Relaxed structures from a DFT study of these cases:
- tetrakis(dimethylamido)hafnium adsorbed on a full inhibitor layer of (dimethylamino)trimethylsilane (bound by SiMe3(NMe2) + H* → SiC3H9* + C2H7N; 2.5 per nm²) on a disordered RuO2 layer on Ru(0001), with 3.8 OH per nm² (a model of ruthenium's native oxide)
- the reaction Hf(NMe2)4 → C8H23HfN4* + H* (by C-H scission; Hf(NMe2)4 = tetrakis(dimethylamido)hafnium) at a full inhibitor layer of (dimethylamino)trimethylsilane (bound by SiMe3(NMe2) + H* → SiC3H9* + C2H7N; 2.5 per nm²) on a disordered RuO2 layer on Ru(0001), with 3.8 OH per nm² (a model of ruthenium's native oxide)
- the reaction O-H* + Hf(NMe2)4 → O-Hf(NMe2)3* + HNMe2 (Hf(NMe2)4 = tetrakis(dimethylamido)hafnium) at a full inhibitor layer of (dimethylamino)trimethylsilane (bound by SiMe3(NMe2) + H* → SiC3H9* + C2H7N; 2.5 per nm²) on a disordered RuO2 layer on Ru(0001), with 3.8 OH per nm² (a model of ruthenium's native oxide)
- the reaction O-[C3H9Si]* + Hf(NMe2)4 → O-Hf(NMe2)3* + [C3H9Si]NMe2 (Hf(NMe2)4 = tetrakis(dimethylamido)hafnium) at a full inhibitor layer of (dimethylamino)trimethylsilane (bound by SiMe3(NMe2) + H* → SiC3H9* + C2H7N; 2.5 per nm²) on a disordered RuO2 layer on Ru(0001), with 3.8 OH per nm² (a model of ruthenium's native oxide)
- tetrakis(dimethylamido)hafnium adsorbed on a full inhibitor layer of (dimethylamino)trimethylsilane (bound by SiMe3(NMe2) + H* → SiC3H9* + C2H7N; 2.5 per nm²), less one molecule per cell, on a disordered RuO2 layer on Ru(0001), with 3.8 OH per nm² (a model of ruthenium's native oxide)
- the reaction O-H* + Hf(NMe2)4 → O-Hf(NMe2)3* + HNMe2 (Hf(NMe2)4 = tetrakis(dimethylamido)hafnium) at a full inhibitor layer of (dimethylamino)trimethylsilane (bound by SiMe3(NMe2) + H* → SiC3H9* + C2H7N; 2.5 per nm²), less one molecule per cell, on a disordered RuO2 layer on Ru(0001), with 3.8 OH per nm² (a model of ruthenium's native oxide)
- the reaction O-[C3H9Si]* + Hf(NMe2)4 → O-Hf(NMe2)3* + [C3H9Si]NMe2 (Hf(NMe2)4 = tetrakis(dimethylamido)hafnium) at a full inhibitor layer of (dimethylamino)trimethylsilane (bound by SiMe3(NMe2) + H* → SiC3H9* + C2H7N; 2.5 per nm²), less one molecule per cell, on a disordered RuO2 layer on Ru(0001), with 3.8 OH per nm² (a model of ruthenium's native oxide)

They can include metastable forms and reference structures, such as a clean host or a free molecule. Learned potentials proposed many of the starting structures, and made any amorphous part.

A slab (C18H55HfN3O35Ru91Si4, net moment 2.1 μB), relaxed in r2SCAN+rVV10 with the first 25 atoms held:
207
Lattice="13.485 0 0 -6.7425 11.6784 0 0 0 30" pbc="T T F"
Ru 1.348 0.779 6
Ru 4.045 0.779 6
Ru 6.742 0.779 6
Ru 9.439 0.779 6
Ru 12.136 0.779 6
Ru 0 3.114 6
Ru 2.697 3.114 6
Ru 5.394 3.114 6
Ru 8.091 3.114 6
Ru 10.788 3.114 6
Ru -1.349 5.45 6
Ru 1.348 5.45 6
Ru 4.045 5.45 6
Ru 6.742 5.45 6
Ru 9.439 5.45 6
Ru -2.697 7.786 6
Ru 0 7.786 6
Ru 2.697 7.786 6
Ru 5.394 7.786 6
Ru 8.091 7.786 6
Ru -4.046 10.121 6
Ru -1.349 10.121 6
Ru 1.348 10.121 6
Ru 4.045 10.121 6
Ru 6.742 10.121 6
Ru 5.391 1.559 8.035
Ru 1.345 3.891 8.038
Ru 6.734 3.894 8.016
Ru 9.438 3.89 8.011
Ru -2.677 6.222 8.027
Ru -0.018 6.238 8.035
Ru -4.041 8.547 8.031
Ru -1.338 8.57 8.042
Ru 1.358 8.567 8.031
Ru 6.743 8.56 8.019
Ru -5.375 10.917 8.037
Ru -2.7 10.889 8.044
Ru 0.003 1.542 8.069
Ru 8.098 1.537 8.058
Ru 10.78 1.54 8.077
Ru 2.675 1.571 8.083
Ru -1.354 3.893 8.062
Ru 4.028 3.901 8.054
Ru 2.731 6.234 8.053
Ru 5.409 6.212 8.072
Ru 8.079 6.233 8.054
Ru 4.074 8.589 8.065
Ru 0 10.891 8.061
Ru 2.716 10.886 8.093
Ru 5.393 10.914 8.074
Ru 9.446 5.424 10.046
Ru 1.348 5.518 10.031
Ru 6.691 0.746 10.125
Ru 4.045 0.877 10.119
Ru 8.12 3.045 10.077
Ru 5.412 3.09 10.092
Ru 10.739 3.092 10.065
Ru -0.031 3.179 10.087
Ru 6.779 5.359 10.13
Ru -2.683 7.744 10.075
Ru 5.428 7.692 10.14
Ru -0.002 7.793 10.103
Ru 2.775 7.781 10.103
Ru 8.171 7.777 10.112
Ru 1.255 10.026 10.145
Ru -4.007 10.066 10.099
Ru 6.826 10.262 10.069
Ru 1.307 0.829 10.205
Ru 12.168 0.804 10.193
Ru 9.415 0.868 10.222
Ru 2.625 3.177 10.181
Ru -1.306 5.438 10.194
Ru 4.107 5.444 10.162
Ru -1.3 10.108 10.164
Ru 4.25 10.045 10.279
O 2.613 10.765 11.386
O 8.783 2.309 11.779
O -0.636 4.214 11.803
O -2.715 9.886 11.769
O 4.002 1.304 12.003
O 9.525 5.071 11.961
O 1.19 6.04 11.997
O 5.701 7.345 12.039
O 6.618 0.655 12.083
O 2.268 3.435 12.145
O 8.478 7.654 12.1
O 2.991 7.892 12.074
O 1.276 0.981 12.24
O 11.894 1.124 12.224
Ru 6.825 8.901 12.242
O 5.07 9.919 12.216
O 6.887 4.813 12.265
Ru -3.924 11.492 12.323
Ru 6.878 2.592 12.352
Ru 4.15 3.215 12.423
Ru 6.492 11.339 12.384
O 4.156 5.245 12.458
Ru -0.262 7.463 12.625
Ru -2.969 8.041 12.601
Ru 1.705 9.353 12.644
Ru -2.155 5.452 12.736
Ru -0.773 10.499 12.791
O -5.408 10.253 12.899
Ru 0.845 4.524 13.163
Ru 8.261 5.884 13.212
Ru 2.64 6.417 13.277
Ru 5.785 6.008 13.482
O -1.388 8.714 13.527
O 5.51 2.801 13.592
O 10.994 3.724 13.654
O -0.538 5.838 13.773
O -3.394 6.557 13.799
O 1.283 7.817 13.79
O 0.778 10.517 13.779
O -2.437 11.231 13.815
Ru 12.099 2.053 13.884
O 0.17 2.93 14.012
O 7.152 7.106 14.258
O 12.86 0.235 14.404
O 4.265 7.038 14.379
O 8.443 4.427 14.471
H 4.02 9.54 14.471
O 2.103 4.963 14.72
H 3.188 11.047 14.943
O 10.741 1.827 15.075
O 5.796 4.956 15.105
H 1.82 0.614 15.16
Ru 9.77 3.48 15.206
H 4.208 6.734 15.296
H 6.953 8.979 15.317
C 3.889 10.276 15.27
H 3.002 1.913 15.353
Si -2.608 11.397 15.465
C 2.723 0.913 15.702
H 5.994 1.331 15.668
H -3.759 9.193 15.663
Si 5.541 11.03 15.706
H -0.991 4.965 15.783
H -0.189 11.356 15.962
C 5.736 0.381 16.141
H -2.064 9.094 16.139
C 6.827 9.745 16.083
H 3.447 9.764 16.131
H 0.602 7.483 16.236
C -2.96 9.718 16.195
H -5.695 10.233 16.24
Si 1.466 5.181 16.271
H 8.709 5.791 16.421
H 2.347 7.551 16.377
H -0.353 3.485 16.548
C -0.288 4.574 16.519
Si 6.229 5.339 16.652
C 1.465 7 16.702
H 2.461 0.989 16.762
H 7.811 7.262 16.761
H 3.55 4.069 17.043
C 7.865 6.194 16.973
H 5.077 7.541 16.954
H 6.563 9.238 17.016
O 9.731 3.408 17.052
C 12.195 0.423 17.232
H 5.663 0.546 17.22
H -2.72 6.629 17.153
H -3.257 9.796 17.245
H -0.38 1.022 17.342
H 11.341 1.097 17.25
H 7.115 3.145 17.32
H 2.118 3.133 17.449
H 5.352 3.106 17.351
C 2.527 4.145 17.405
C 5.017 6.558 17.432
H -0.598 4.954 17.5
H 3.975 6.245 17.461
C 6.222 3.721 17.576
H 1.379 7.114 17.788
H 8.073 6.075 18.046
H 5.394 11.44 18.101
C -2.531 6.946 18.18
H -1.512 7.359 18.224
H 2.55 4.542 18.423
H -3.23 7.761 18.407
H 5.331 6.706 18.471
H 6.247 3.91 18.653
Hf 10.244 3.923 18.895
H 8.599 1.61 19.139
N -2.69 5.846 19.104
H 0.399 2.748 19.432
H -0.246 4.393 19.535
N 11.795 2.874 19.738
H 7.054 2.141 19.789
C -0.349 3.382 19.932
C 8.136 2.147 19.977
H 12.414 0.888 20.089
N 8.653 3.498 20.076
H 10.672 1.146 20.188
C 11.64 1.6 20.407
C -2.379 6.222 20.471
H -1.345 6.584 20.565
H -3.045 7.016 20.837
H 8.323 1.568 20.893
H 6.905 4.345 20.899
H -0.084 3.412 21.001
C 7.985 4.269 21.096
H 8.386 5.284 21.137
H -2.484 5.364 21.147
H 11.723 1.706 21.5
H 8.099 3.817 22.092

A slab (C20H62HfN4O35Ru91Si4, net moment 0.1 μB), relaxed in r2SCAN+rVV10 with the first 25 atoms held:
217
Lattice="13.485 0 0 -6.7425 11.6784 0 0 0 30" pbc="T T F"
Ru 1.348 0.779 6
Ru 4.045 0.779 6
Ru 6.742 0.779 6
Ru 9.439 0.779 6
Ru 12.136 0.779 6
Ru 0 3.114 6
Ru 2.697 3.114 6
Ru 5.394 3.114 6
Ru 8.091 3.114 6
Ru 10.788 3.114 6
Ru -1.349 5.45 6
Ru 1.348 5.45 6
Ru 4.045 5.45 6
Ru 6.742 5.45 6
Ru 9.439 5.45 6
Ru -2.697 7.786 6
Ru 0 7.786 6
Ru 2.697 7.786 6
Ru 5.394 7.786 6
Ru 8.091 7.786 6
Ru -4.046 10.121 6
Ru -1.349 10.121 6
Ru 1.348 10.121 6
Ru 4.045 10.121 6
Ru 6.742 10.121 6
Ru 5.387 1.559 8.022
Ru 1.347 3.894 8.038
Ru 6.743 3.875 8.044
Ru 9.42 3.879 8.024
Ru -2.677 6.225 8.026
Ru -0.014 6.239 8.027
Ru 8.082 6.245 8.033
Ru -4.043 8.545 8.035
Ru -1.347 8.57 8.05
Ru 1.355 8.566 8.031
Ru 6.744 8.562 8.023
Ru -5.376 10.916 8.047
Ru -2.705 10.893 8.043
Ru 0.005 1.539 8.069
Ru 8.097 1.547 8.067
Ru 10.785 1.538 8.071
Ru 2.676 1.574 8.087
Ru -1.358 3.887 8.055
Ru 4.041 3.895 8.062
Ru 2.726 6.236 8.053
Ru 5.397 6.221 8.06
Ru 4.074 8.591 8.071
Ru -0.005 10.89 8.054
Ru 2.71 10.883 8.092
Ru 5.392 10.92 8.077
Ru 9.437 5.426 10.018
Ru 1.341 5.524 10.031
Ru 6.682 0.747 10.096
Ru 4.05 0.869 10.123
Ru 5.4 3.079 10.105
Ru 10.736 3.086 10.056
Ru -0.032 3.188 10.079
Ru -1.318 5.44 10.141
Ru 6.763 5.397 10.081
Ru -2.693 7.731 10.082
Ru -0.007 7.791 10.105
Ru 2.766 7.794 10.108
Ru 8.166 7.779 10.13
Ru 1.247 10.03 10.134
Ru -4.017 10.076 10.094
Ru 6.816 10.264 10.073
Ru 1.315 0.826 10.207
Ru 9.441 0.848 10.197
Ru 12.174 0.817 10.204
Ru 8.096 3.028 10.153
Ru 2.626 3.17 10.19
Ru 4.09 5.46 10.156
Ru 5.411 7.692 10.16
Ru -1.307 10.123 10.159
Ru 4.24 10.059 10.282
O 2.592 10.766 11.387
O 9.088 2.197 11.835
O -0.593 4.214 11.803
O -2.655 9.862 11.817
O 9.534 5.039 11.92
O 6.576 0.558 12.013
O 4.034 1.263 12.019
O 1.186 6.051 12.001
O 2.251 3.423 12.133
O 6.718 5.044 12.062
O 5.606 7.431 12.091
O 2.953 7.929 12.096
O 1.293 0.981 12.246
O 8.445 7.642 12.156
Ru 6.794 8.929 12.23
O 5.051 9.964 12.218
O 11.929 1.149 12.25
Ru -3.929 11.467 12.325
Ru 4.15 3.233 12.39
O 4.101 5.276 12.407
Ru 6.487 11.37 12.397
Ru -0.276 7.461 12.627
Ru -3.024 8.071 12.649
Ru 1.664 9.362 12.646
Ru 7.11 2.327 12.693
Ru -2.107 5.417 12.658
Ru -0.813 10.415 12.773
O -5.419 10.249 12.896
Ru 8.159 5.757 13.11
Ru 0.855 4.517 13.18
Ru 2.624 6.438 13.289
Ru 5.715 6.039 13.443
O 5.527 2.765 13.495
O -1.408 8.676 13.585
O 11.103 3.813 13.684
O 8.082 3.888 13.763
O -0.546 5.835 13.77
O 1.247 7.833 13.817
O 0.76 10.543 13.81
Ru 9.545 2.617 13.867
O -3.428 6.413 13.863
H 7.976 0.386 14.042
Ru 12.09 2.087 13.958
O 0.186 2.962 14.033
O -2.711 11.11 13.985
O 7.981 1.371 14.219
H 2.635 1.979 14.173
H 3.603 10.313 14.16
O 12.828 0.243 14.449
O 7.232 6.845 14.366
O 4.233 6.979 14.485
O 2.146 4.985 14.747
H -3.127 6.387 14.782
O 5.666 4.821 15.043
C 3.138 1.949 15.145
H 7.331 9.537 15.099
O 10.683 1.948 15.2
H 3.83 2.791 15.206
H 5.839 8.599 15.152
H -3.169 9.083 15.158
C 3.634 10.53 15.238
H 4.18 6.425 15.28
Si 3.934 0.282 15.41
H 2.915 11.317 15.461
C 6.395 9.401 15.641
Si 5.402 10.976 15.634
H 6.335 0.898 15.658
H -1.098 8.338 15.696
H -4.669 8.185 15.819
H 3.334 9.616 15.758
H 2.343 2.104 15.875
H 8.838 4.975 15.92
H -0.867 5.169 15.899
C -3.597 8.367 15.864
H -0.705 10.883 16.014
C 5.64 0.215 16.147
H 1.337 7.709 16.101
Si 1.62 5.235 16.314
H -4.901 10.835 16.297
H -0.244 3.624 16.475
Si 6.347 4.92 16.502
C -0.156 4.707 16.585
C 8.191 5.407 16.684
H 8.216 6.499 16.653
N -2.863 7.748 16.713
C -1.423 8.061 16.7
H 6.628 9.069 16.655
C -3.935 11.153 16.695
C 1.861 7.033 16.778
H 2.913 7.326 16.771
H 7.051 2.602 16.919
H -0.863 7.195 17.044
H 5.537 7.198 17.081
H 5.628 0.439 17.216
H 10.534 3.818 17.222
H 3.62 4.032 17.242
H -3.466 10.323 17.229
C 12.313 0.178 17.275
H 11.712 1.087 17.291
H 5.336 2.76 17.271
H 2.603 0.245 17.448
C 6.298 3.262 17.356
H -1.235 8.883 17.395
H -0.129 0.444 17.469
C 2.587 4.198 17.542
H -0.433 4.947 17.618
C 5.524 6.224 17.578
H 2.122 3.222 17.687
H 8.445 4.993 17.67
H 4.494 5.987 17.838
H 1.497 7.191 17.799
H 5.231 11.208 18.089
C 10.566 3.574 18.284
H -5.185 9.029 18.327
H 6.528 3.381 18.421
H 9.779 2.833 18.483
H 11.534 3.093 18.473
H 2.594 4.707 18.512
H 6.09 6.321 18.508
Hf -3.551 6.638 18.582
H 6.712 8.547 18.931
N 10.408 4.754 19.118
C 7.776 8.605 19.194
H -0.665 6.117 19.504
H -0.044 7.779 19.465
N 8.308 7.304 19.551
N -2.143 7.604 19.679
H -1.607 9.645 19.833
C -0.799 7.118 19.917
H 7.88 9.328 20.016
H -3.324 9.299 20.092
C -2.316 8.92 20.262
C 10.616 4.443 20.522
H 6.602 6.689 20.631
H -1.87 4.016 20.688
C 7.691 6.77 20.746
H 9.881 3.71 20.882
H 8.077 5.773 20.967
H -0.581 7.073 20.995
H -2.953 5.342 21.138
H -2.139 8.903 21.348
H 7.881 7.415 21.617

A slab (C20H62HfN4O35Ru91Si4, net moment 2.7 μB), relaxed in r2SCAN+rVV10 with the first 25 atoms held:
217
Lattice="13.485 0 0 -6.7425 11.6784 0 0 0 30" pbc="T T F"
Ru 1.348 0.779 6
Ru 4.045 0.779 6
Ru 6.742 0.779 6
Ru 9.439 0.779 6
Ru 12.136 0.779 6
Ru 0 3.114 6
Ru 2.697 3.114 6
Ru 5.394 3.114 6
Ru 8.091 3.114 6
Ru 10.788 3.114 6
Ru -1.349 5.45 6
Ru 1.348 5.45 6
Ru 4.045 5.45 6
Ru 6.742 5.45 6
Ru 9.439 5.45 6
Ru -2.697 7.786 6
Ru 0 7.786 6
Ru 2.697 7.786 6
Ru 5.394 7.786 6
Ru 8.091 7.786 6
Ru -4.046 10.121 6
Ru -1.349 10.121 6
Ru 1.348 10.121 6
Ru 4.045 10.121 6
Ru 6.742 10.121 6
Ru 5.388 1.56 8.023
Ru -1.356 3.891 8.043
Ru 1.342 3.898 8.039
Ru 9.421 3.88 8.018
Ru -2.679 6.226 8.025
Ru -0.014 6.239 8.03
Ru 8.083 6.246 8.036
Ru -4.044 8.545 8.039
Ru -1.351 8.569 8.048
Ru 1.353 8.568 8.037
Ru 6.743 8.558 8.025
Ru -5.377 10.918 8.04
Ru -2.704 10.895 8.036
Ru 0.006 1.539 8.071
Ru 8.096 1.55 8.064
Ru 10.793 1.538 8.057
Ru 2.674 1.575 8.083
Ru 4.039 3.897 8.063
Ru 6.746 3.874 8.055
Ru 2.724 6.238 8.06
Ru 5.395 6.223 8.065
Ru 4.076 8.59 8.075
Ru -0.003 10.891 8.055
Ru 2.706 10.876 8.089
Ru 5.394 10.92 8.075
Ru 9.437 5.431 10.021
Ru 1.334 5.53 10.038
Ru 6.682 0.747 10.096
Ru 4.044 0.881 10.118
Ru 5.413 3.081 10.106
Ru 10.707 3.06 10.057
Ru -0.049 3.187 10.076
Ru -1.326 5.441 10.142
Ru 6.76 5.405 10.086
Ru -2.698 7.732 10.081
Ru -0.016 7.795 10.106
Ru 2.768 7.796 10.115
Ru 8.163 7.779 10.137
Ru 1.247 10.035 10.141
Ru -3.998 10.073 10.092
Ru -1.305 10.126 10.144
Ru 6.821 10.254 10.065
Ru 1.315 0.831 10.221
Ru 9.456 0.839 10.171
Ru 12.179 0.815 10.196
Ru 8.067 3.031 10.168
Ru 2.601 3.174 10.181
Ru 4.088 5.466 10.164
Ru 5.413 7.695 10.177
Ru 4.246 10.064 10.282
O 2.598 10.777 11.39
O 9.47 2.358 11.685
O -0.603 4.259 11.797
O -2.713 9.835 11.795
O 9.528 5.087 11.923
O 6.549 0.56 12.018
O 3.998 1.336 11.999
O 1.167 6.106 12.011
O 2.215 3.471 12.122
O 6.701 5.081 12.07
O 5.612 7.454 12.125
O 2.969 7.937 12.104
O 11.957 1.136 12.234
O 8.44 7.638 12.176
Ru 6.813 8.941 12.24
O 5.079 9.986 12.211
O 1.309 1.021 12.254
Ru -3.909 11.509 12.31
Ru 4.106 3.29 12.372
O 4.085 5.315 12.42
Ru 6.529 11.379 12.39
Ru 7.048 2.334 12.716
Ru -2.109 5.454 12.654
Ru -0.287 7.526 12.665
Ru -3.035 8.068 12.667
Ru 1.686 9.378 12.656
Ru -0.827 10.408 12.756
O -5.375 10.258 12.893
Ru 8.147 5.765 13.122
Ru 0.835 4.561 13.18
Ru 2.611 6.465 13.307
O 5.488 2.823 13.481
Ru 5.709 6.05 13.48
O -1.445 8.707 13.631
Ru 9.523 2.617 13.686
O 11.094 3.836 13.675
O 8.061 3.867 13.701
O -0.564 5.874 13.791
O 1.26 7.869 13.837
O 0.743 10.555 13.794
O -2.499 11.227 13.846
Ru 12.093 2.101 13.907
O -3.433 6.43 13.894
H 7.93 0.379 13.99
O 0.18 2.993 14.034
H 3.677 10.216 14.029
O 7.959 1.366 14.175
O 12.848 0.243 14.439
O 7.227 6.821 14.421
O 4.215 6.949 14.547
H 2.552 1.947 14.704
O 2.082 5.026 14.777
H -3.067 6.36 14.785
O 10.604 1.874 15.025
O 5.632 4.804 15.084
H 7.181 9.372 15.068
C 3.62 10.497 15.091
H 2.891 11.295 15.216
H 4.079 2.641 15.304
H 4.175 6.325 15.293
Si 4.027 0.106 15.384
C 3.355 1.84 15.446
H -2.36 8.245 15.569
H 5.706 8.542 15.55
H 3.287 9.616 15.647
Si 5.354 10.985 15.587
H -4.089 9.753 15.745
H 6.445 0.435 15.826
H -0.954 4.776 15.822
H 8.83 5.287 15.844
H 8.848 7.642 15.785
C 6.339 9.406 15.759
H -5.041 11.206 15.973
H 0.781 7.717 16.068
H -0.786 10.466 16.167
C -4.067 10.753 16.176
H 8.654 3.596 16.276
Si 1.469 5.305 16.303
C -1.094 11.51 16.266
H 2.879 1.977 16.422
H -1.597 6.864 16.415
C 8.322 4.607 16.526
Si 6.432 4.711 16.49
C -2.113 7.82 16.543
C -0.223 4.552 16.6
H 2.436 7.57 16.621
H -0.155 3.465 16.684
C 1.437 7.132 16.711
H 6.423 2.29 16.842
H 6.745 9.314 16.772
C 9.032 7.569 16.858
H -1.417 8.503 17.032
H 6.075 7.118 17.101
C 12.14 0.224 17.221
H 11.552 1.142 17.187
H 3.625 4.474 17.183
H 5.572 0.089 17.326
H -3.944 10.67 17.262
C 6.011 3.128 17.405
N -3.293 7.634 17.388
H 13.172 0.478 17.484
H 8.657 4.811 17.549
H 8.164 7.423 17.491
H 4.952 2.937 17.569
C 2.608 4.526 17.567
H -0.596 4.939 17.556
C 5.954 6.161 17.611
H 2.302 3.509 17.821
H 1.126 7.242 17.757
H 4.912 6.095 17.935
H 4.996 11.265 18.015
H 6.512 3.144 18.38
H 2.623 5.115 18.489
H 6.572 6.163 18.517
H -0.353 10.068 18.734
H -2.22 4.182 19.091
H -0.34 8.351 19.134
H -5.009 9.457 19.27
H 6.99 8.521 19.433
H 9.811 5.094 19.48
C -0.607 9.345 19.518
Hf -2.959 7.667 19.561
H -2.242 11.482 19.567
C -2.665 4.846 19.841
H 0.013 5.132 19.78
N -2.02 9.406 19.87
N -1.869 6.054 20.035
C 7.908 8.815 19.959
C -2.411 10.719 20.338
N 8.689 7.649 20.353
H 0.035 9.537 20.388
C -0.53 5.759 20.498
H 0.037 6.678 20.648
H -3.468 10.733 20.608
H 10.7 4.285 20.777
H 7.031 6.404 20.754
H 7.628 9.431 20.823
C 7.955 6.759 21.227
H -1.832 11.01 21.224
H -0.556 5.218 21.453
H 8.563 5.89 21.486
H 7.676 7.265 22.16

A slab (C17H54HfN4O35Ru91Si3, net moment 2.7 μB), relaxed in r2SCAN+rVV10 with the first 25 atoms held:
205
Lattice="13.485 0 0 -6.7425 11.6784 0 0 0 32.5" pbc="T T F"
Ru 1.348 0.779 6
Ru 4.045 0.779 6
Ru 6.742 0.779 6
Ru 9.439 0.779 6
Ru 12.136 0.779 6
Ru 0 3.114 6
Ru 2.697 3.114 6
Ru 5.394 3.114 6
Ru 8.091 3.114 6
Ru 10.788 3.114 6
Ru -1.349 5.45 6
Ru 1.348 5.45 6
Ru 4.045 5.45 6
Ru 6.742 5.45 6
Ru 9.439 5.45 6
Ru -2.697 7.786 6
Ru 0 7.786 6
Ru 2.697 7.786 6
Ru 5.394 7.786 6
Ru 8.091 7.786 6
Ru -4.046 10.121 6
Ru -1.349 10.121 6
Ru 1.348 10.121 6
Ru 4.045 10.121 6
Ru 6.742 10.121 6
Ru 5.385 1.561 8.032
Ru 1.338 3.899 8.029
Ru 4.033 3.9 8.043
Ru 9.433 3.878 8.013
Ru -2.678 6.225 8.023
Ru -0.015 6.243 8.033
Ru -4.042 8.544 8.037
Ru -1.346 8.568 8.048
Ru 1.354 8.568 8.035
Ru 6.745 8.561 8.018
Ru -5.375 10.918 8.04
Ru -2.702 10.89 8.039
Ru 0.006 1.537 8.069
Ru 8.098 1.547 8.065
Ru 10.783 1.545 8.075
Ru 2.665 1.567 8.078
Ru -1.359 3.894 8.058
Ru 6.743 3.88 8.06
Ru 2.729 6.235 8.053
Ru 5.41 6.207 8.071
Ru 8.073 6.237 8.051
Ru 4.071 8.59 8.064
Ru 0.002 10.894 8.057
Ru 2.714 10.888 8.102
Ru 5.394 10.915 8.07
Ru 9.436 5.418 10.029
Ru 1.349 5.527 10.035
Ru 6.679 0.752 10.112
Ru 4.035 0.871 10.105
Ru 5.378 3.089 10.11
Ru 8.094 3.057 10.111
Ru 10.743 3.095 10.059
Ru -0.03 3.188 10.078
Ru 2.602 3.171 10.148
Ru 6.774 5.359 10.143
Ru -2.687 7.737 10.086
Ru 5.428 7.695 10.134
Ru -0.011 7.797 10.109
Ru 2.773 7.793 10.097
Ru 8.167 7.778 10.121
Ru -3.995 10.064 10.101
Ru -1.302 10.124 10.146
Ru 6.825 10.263 10.071
Ru 1.307 0.833 10.233
Ru 12.16 0.81 10.187
Ru 9.433 0.852 10.197
Ru -1.298 5.438 10.167
Ru 4.1 5.453 10.159
Ru 1.252 10.027 10.151
Ru 4.26 10.05 10.279
O 2.616 10.775 11.382
O -0.556 4.267 11.774
O -2.721 9.877 11.793
O 8.862 2.158 11.939
O 9.496 5.1 11.941
O 6.561 0.56 12.034
O 3.987 1.293 11.987
O 1.21 6.087 12.013
O 5.693 7.39 12.032
O 2.238 3.47 12.127
O 8.458 7.654 12.116
O 2.993 7.971 12.066
O 11.882 1.087 12.215
Ru 6.825 8.92 12.237
O 5.083 9.944 12.217
O 1.289 1.005 12.274
O 6.881 4.801 12.264
Ru -3.922 11.491 12.341
Ru 4.106 3.253 12.36
O 4.156 5.286 12.415
Ru 6.515 11.35 12.402
Ru 6.846 2.455 12.456
Ru -2.998 8.038 12.624
Ru -2.151 5.499 12.686
Ru -0.246 7.5 12.653
Ru 1.708 9.406 12.679
Ru -0.816 10.432 12.782
O -5.399 10.249 12.929
Ru 0.856 4.561 13.181
Ru 8.249 5.865 13.233
O 10.99 3.667 13.263
Ru 2.682 6.477 13.263
Ru 5.792 5.993 13.458
O 5.343 2.753 13.558
O -1.417 8.69 13.578
Ru 9.302 2.787 13.747
Ru 12.051 2.094 13.825
O -0.559 5.844 13.771
O -3.389 6.523 13.805
O 1.311 7.853 13.814
O 0.743 10.575 13.803
O -2.451 11.194 13.862
O 0.095 3.033 14.046
H 7.725 0.753 14.098
O 7.644 1.723 14.231
O 8.4 4.285 14.331
O 7.151 7.049 14.308
O 12.819 0.27 14.431
O 4.316 7.043 14.396
H 3.86 9.584 14.366
H 3.152 11.223 14.447
O 2.225 5.034 14.681
O 10.52 1.989 14.906
H 6.418 4.169 14.938
O 5.69 4.812 14.956
C 3.667 10.447 15.016
H -4.454 9.059 15.088
H 4.255 6.702 15.299
H 6.591 8.932 15.338
H 1.965 0.631 15.467
Si -2.753 10.869 15.473
H -2.898 8.398 15.631
Si 5.319 11.08 15.639
C -3.598 9.227 15.749
H 3.434 1.552 15.813
H 3.005 10.129 15.827
C 2.914 0.61 16.015
H -0.241 6.563 16.002
H 6.25 0.004 16.109
H -2.069 4.414 16.106
H 9.877 5.285 16.116
C 6.376 9.642 16.138
H -0.562 9.918 16.076
H 6.212 2.31 16.178
Si 1.889 5.307 16.305
H 1.107 7.654 16.298
C -1.113 10.82 16.354
H 0.377 3.35 16.508
H 7.758 5.567 16.532
C 0.674 6.691 16.579
H 7.325 9.986 16.553
H 8.429 1.154 16.684
C -2.727 5.054 16.716
H 4.341 5.233 16.808
H -3.983 9.187 16.774
H 2.038 2.921 16.894
H -2.181 5.993 16.889
H 6.369 6.561 16.89
H 5.855 9.084 16.924
H 11.262 1.351 17.006
C 1.282 3.698 17.007
H 7.999 7.257 16.996
C 11.927 0.5 17.146
H 2.681 0.566 17.083
H 3.684 6.857 17.136
C 6.181 2.62 17.232
C 3.476 5.782 17.184
C 7.4 6.361 17.203
H 5.685 3.59 17.289
H 12.922 0.874 17.407
H -1.268 10.804 17.437
H 0.417 6.732 17.643
C 8.234 1.449 17.726
H 5.564 1.883 17.767
N 7.506 2.701 17.799
N 10.406 4.411 17.961
H 4.819 11.593 17.997
H -1.312 3.278 18.137
H 1.07 3.816 18.072
H 7.681 0.63 18.208
H 9.208 1.537 18.223
H 3.366 5.545 18.247
N 7.475 5.945 18.594
C -1.906 4.007 18.702
Hf 8.488 4.213 18.741
H -1.245 4.865 18.905
H 5.841 7.085 19.275
H 7.411 7.888 19.414
C 6.905 6.914 19.495
H 11.303 3.552 19.656
H 6.985 6.572 20.529
N 8.699 3.697 20.68
H 7.898 1.77 20.795
H 9.584 5.599 20.869
C 8.385 2.508 21.435
C 9.351 4.716 21.479
H 9.289 2.048 21.861
H 10.3 4.359 21.907
H 7.707 2.727 22.273
H 8.716 5.055 22.311
